Relaxed surfaces of Pt4Co4Ir (Cmmm)

Miller indices refer to the conventional cell with roughly a = 3.8 Å, b = 33.4 Å, c = 3.8 Å. A slab's termination, or an adsorbate's site, needn't be the most stable one. Unless it was free, the lattice is the bulk crystal's, which may come from another functional.

A (191) slab (32 Co, 8 Ir and 32 Pt atoms, net moment 85.9 μB), relaxed in r2SCAN:
72
Lattice="5.4259 0 0 1.4836 20.5724 0 0 0 21.0423" pbc="T T F"
Pt 2.754 0.21 7.225
Pt 5.512 4.747 7.201
Pt 2.819 9.307 7.181
Co 4.187 11.556 7.224
Pt 2.837 13.817 7.182
Pt 5.537 13.818 7.178
Co 4.121 2.45 7.324
Pt 2.801 4.791 7.287
Co 1.4 7.027 7.325
Co 1.464 11.53 7.272
Pt 1.483 16.276 7.251
Pt 4.198 16.301 7.314
Ir 0.039 0.251 7.396
Co 1.438 2.438 7.373
Co 4.21 7.027 7.353
Ir 5.526 9.332 7.353
Co 2.83 18.498 7.406
Co 5.594 18.506 7.435
Pt 2.827 12.24 9.35
Co 1.463 0.913 9.397
Co 4.034 0.92 9.381
Pt 5.469 3.183 9.442
Co 1.337 5.497 9.363
Co 4.242 5.488 9.362
Ir 2.795 7.7 9.379
Co 1.528 9.979 9.362
Co 4.097 9.963 9.361
Pt 5.528 12.217 9.353
Co 2.757 16.985 9.431
Pt 2.769 3.243 9.481
Pt 5.516 7.769 9.483
Pt 1.471 14.708 9.51
Pt 4.186 14.755 9.544
Co 5.637 16.963 9.454
Ir 4.203 19.221 9.457
Pt 1.497 19.287 9.552
Pt 2.784 6.115 11.49
Pt 5.521 10.647 11.498
Pt 2.81 10.694 11.532
Pt 2.754 1.647 11.601
Pt 5.455 1.586 11.561
Co 1.334 3.917 11.646
Ir 5.504 6.181 11.585
Co 1.525 8.417 11.611
Co 4.07 8.439 11.588
Pt 4.191 17.632 11.559
Co 4.19 3.909 11.662
Pt 1.454 13.161 11.693
Pt 4.18 13.185 11.689
Co 2.754 15.423 11.68
Co 5.61 15.439 11.681
Ir 1.487 17.701 11.664
Co 2.944 19.905 11.68
Co 5.465 19.913 11.681
Ir 2.759 4.578 13.646
Co 1.451 6.904 13.636
Co 4.113 6.896 13.607
Co 1.36 2.391 13.669
Co 4.102 2.38 13.719
Pt 5.509 9.101 13.728
Ir 4.182 16.07 13.689
Co 2.881 18.375 13.717
Co 5.497 18.375 13.69
Pt 5.423 0.038 13.755
Pt 2.712 0.082 13.841
Pt 5.47 4.619 13.818
Pt 2.798 9.125 13.791
Co 5.52 13.846 13.818
Co 2.818 13.872 13.77
Pt 1.444 11.585 13.86
Pt 4.17 11.584 13.864
Pt 1.463 16.095 13.861

A (191) slab with O added as an adsorbate (32 Co, 8 Ir, 1 O and 32 Pt atoms, net moment 87.1 μB), relaxed in r2SCAN with the first 36 atoms held:
73
Lattice="5.4259 0 0 1.4836 20.5724 0 0 0 21.0423" pbc="T T F"
Pt 2.819 9.307 5.931
Pt 2.837 13.817 5.932
Pt 5.537 13.818 5.928
Pt 2.754 0.21 5.975
Pt 5.512 4.747 5.951
Pt 2.801 4.791 6.037
Co 1.464 11.53 6.022
Co 4.187 11.556 5.974
Pt 1.483 16.276 6.001
Ir 0.039 0.251 6.146
Co 1.438 2.438 6.123
Co 4.121 2.45 6.074
Co 1.4 7.027 6.075
Co 4.21 7.027 6.103
Ir 5.526 9.332 6.103
Pt 4.198 16.301 6.064
Co 2.83 18.498 6.156
Co 5.594 18.506 6.185
Co 1.463 0.913 8.147
Co 4.034 0.92 8.131
Co 1.337 5.497 8.113
Co 4.242 5.488 8.112
Ir 2.795 7.7 8.129
Co 1.528 9.979 8.112
Co 4.097 9.963 8.111
Pt 2.827 12.24 8.1
Pt 5.528 12.217 8.103
Pt 2.769 3.243 8.231
Pt 5.469 3.183 8.192
Pt 5.516 7.769 8.233
Co 2.757 16.985 8.181
Co 5.637 16.963 8.204
Ir 4.203 19.221 8.207
Pt 1.471 14.708 8.26
Pt 4.186 14.755 8.294
Pt 1.497 19.287 8.302
Pt 2.783 6.105 10.237
Pt 5.522 10.635 10.238
Pt 5.455 1.585 10.309
Ir 5.503 6.17 10.332
Co 4.069 8.427 10.338
Pt 2.806 10.678 10.27
Pt 4.193 17.642 10.308
Pt 2.756 1.645 10.35
Co 1.334 3.906 10.395
Co 4.193 3.902 10.41
Co 1.523 8.401 10.364
Co 2.781 15.435 10.419
Co 5.587 15.444 10.427
Ir 1.484 17.701 10.397
Co 2.942 19.913 10.437
Co 5.47 19.919 10.435
Pt 1.463 13.171 10.483
Pt 4.179 13.184 10.471
Co 1.363 2.379 12.425
Ir 2.759 4.561 12.391
Co 1.455 6.863 12.395
Co 4.109 6.856 12.362
Co 2.869 18.394 12.441
Co 5.504 18.397 12.431
Pt 5.424 0.052 12.512
Co 4.106 2.369 12.478
Pt 5.511 9.034 12.48
Pt 2.797 9.074 12.548
Ir 4.191 16.201 12.516
Pt 2.715 0.088 12.594
Pt 5.47 4.598 12.567
Pt 1.453 11.496 12.6
Pt 4.174 11.459 12.567
Co 2.744 13.791 12.63
Co 5.607 13.751 12.645
Pt 1.473 16.128 12.571
O 4.175 14.531 13.606

A (191) slab with O added as an adsorbate (32 Co, 8 Ir, 1 O and 32 Pt atoms, net moment 86.5 μB), relaxed in r2SCAN with the first 36 atoms held:
73
Lattice="5.4259 0 0 1.4836 20.5724 0 0 0 21.0423" pbc="T T F"
Pt 2.819 9.307 5.931
Pt 2.837 13.817 5.932
Pt 5.537 13.818 5.928
Pt 2.754 0.21 5.975
Pt 5.512 4.747 5.951
Pt 2.801 4.791 6.037
Co 1.464 11.53 6.022
Co 4.187 11.556 5.974
Pt 1.483 16.276 6.001
Ir 0.039 0.251 6.146
Co 1.438 2.438 6.123
Co 4.121 2.45 6.074
Co 1.4 7.027 6.075
Co 4.21 7.027 6.103
Ir 5.526 9.332 6.103
Pt 4.198 16.301 6.064
Co 2.83 18.498 6.156
Co 5.594 18.506 6.185
Co 1.463 0.913 8.147
Co 4.034 0.92 8.131
Co 1.337 5.497 8.113
Co 4.242 5.488 8.112
Ir 2.795 7.7 8.129
Co 1.528 9.979 8.112
Co 4.097 9.963 8.111
Pt 2.827 12.24 8.1
Pt 5.528 12.217 8.103
Pt 2.769 3.243 8.231
Pt 5.469 3.183 8.192
Pt 5.516 7.769 8.233
Co 2.757 16.985 8.181
Co 5.637 16.963 8.204
Ir 4.203 19.221 8.207
Pt 1.471 14.708 8.26
Pt 4.186 14.755 8.294
Pt 1.497 19.287 8.302
Pt 2.784 6.127 10.239
Pt 5.521 10.651 10.247
Pt 5.454 1.6 10.31
Pt 2.753 1.66 10.343
Ir 5.505 6.195 10.34
Co 4.071 8.446 10.34
Pt 2.813 10.7 10.281
Pt 4.196 17.639 10.32
Co 1.334 3.932 10.391
Co 4.192 3.928 10.402
Co 1.524 8.432 10.361
Pt 1.457 13.16 10.446
Co 2.746 15.447 10.373
Co 5.622 15.46 10.386
Ir 1.487 17.728 10.429
Co 2.941 19.914 10.442
Co 5.474 19.931 10.442
Pt 4.179 13.209 10.453
Co 1.357 2.422 12.42
Ir 2.756 4.595 12.391
Co 1.46 6.905 12.389
Co 4.105 6.899 12.361
Pt 5.43 0.094 12.513
Co 4.112 2.414 12.473
Pt 5.511 9.09 12.483
Ir 4.184 15.922 12.454
Pt 1.472 16.016 12.542
Co 2.792 18.422 12.514
Co 5.6 18.431 12.5
Pt 2.72 0.172 12.578
Pt 5.467 4.641 12.568
Pt 2.799 9.121 12.552
Pt 4.174 11.541 12.616
Pt 1.448 11.552 12.616
Co 2.816 13.799 12.565
Co 5.534 13.788 12.585
O 4.2 17.599 13.492
